Relaxed crystal structures

BaCo2N2 (I4/mcm), relaxed in r2SCAN:
{"group": "I4/mcm", "cell": {"a": 6.039, "c": 9.005}, "sites": [["Ba", "4a", 0, 0, 0.25], ["Co", "8h", 0.132, 0.632, 0], ["N", "8h", 0.3361, 0.8361, 0]]}

BaFe2N2 (Ibam), relaxed in r2SCAN:
{"group": "Ibam", "cell": {"a": 5.831, "b": 6.648, "c": 9.212}, "sites": [["Ba", "4a", 0, 0, 0.25], ["Fe", "8j", 0.1173, 0.3537, 0], ["N", "8j", 0.2093, 0.6205, 0]]}

BaFe2N2 (Ibam), no spin, relaxed in r2SCAN:
{"group": "Ibam", "cell": {"a": 5.238, "b": 6.448, "c": 9.743}, "sites": [["Ba", "4a", 0, 0, 0.25], ["Fe", "8j", 0.1127, 0.3443, 0], ["N", "8j", 0.2215, 0.6072, 0]]}

KCo2N2 (I4/mcm), relaxed in r2SCAN:
{"group": "I4/mcm", "cell": {"a": 6.012, "c": 9.346}, "sites": [["K", "4a", 0, 0, 0.25], ["Co", "8h", 0.1343, 0.6343, 0], ["N", "8h", 0.3379, 0.8379, 0]]}

Li2FeN2 (Ibam), relaxed in PBEsol:
{"group": "Ibam", "cell": {"a": 4.829, "b": 8.381, "c": 4.714}, "sites": [["Fe", "4a", 0, 0, 0.25], ["Li", "8g", 0, 0.3048, 0.25], ["N", "8j", 0.1836, 0.1252, 0]]}

CaCo2N2 (P-3m1), relaxed in r2SCAN:
{"group": "P-3m1", "cell": {"a": 3.323, "c": 5.85}, "sites": [["Ca", "1a", 0, 0, 0], ["Co", "2d", "1/3", "2/3", 0.6298], ["N", "2d", "1/3", "2/3", 0.2792]]}

BaNi2N2 (I4/mcm), relaxed in r2SCAN:
{"group": "I4/mcm", "cell": {"a": 6.156, "c": 8.635}, "sites": [["Ba", "4a", 0, 0, 0.25], ["Ni", "8h", 0.1299, 0.6299, 0], ["N", "8h", 0.3314, 0.8314, 0]]}

NaCo2N2 (P-3m1), relaxed in r2SCAN:
{"group": "P-3m1", "cell": {"a": 3.208, "c": 6.107}, "sites": [["Na", "1a", 0, 0, 0], ["Co", "2d", "1/3", "2/3", 0.6298], ["N", "2d", "1/3", "2/3", 0.2983]]}

BaCo2N2 (P-3m1), relaxed in r2SCAN:
{"group": "P-3m1", "cell": {"a": 3.457, "c": 6.512}, "sites": [["Ba", "1a", 0, 0, 0], ["Co", "2d", "1/3", "2/3", 0.6155], ["N", "2d", "1/3", "2/3", 0.3141]]}

KCo2N2 (I4/mcm), relaxed in PBEsol:
{"group": "I4/mcm", "cell": {"a": 5.935, "c": 9.478}, "sites": [["K", "4a", 0, 0, 0.25], ["Co", "8h", 0.1337, 0.6337, 0], ["N", "8h", 0.338, 0.838, 0]]}
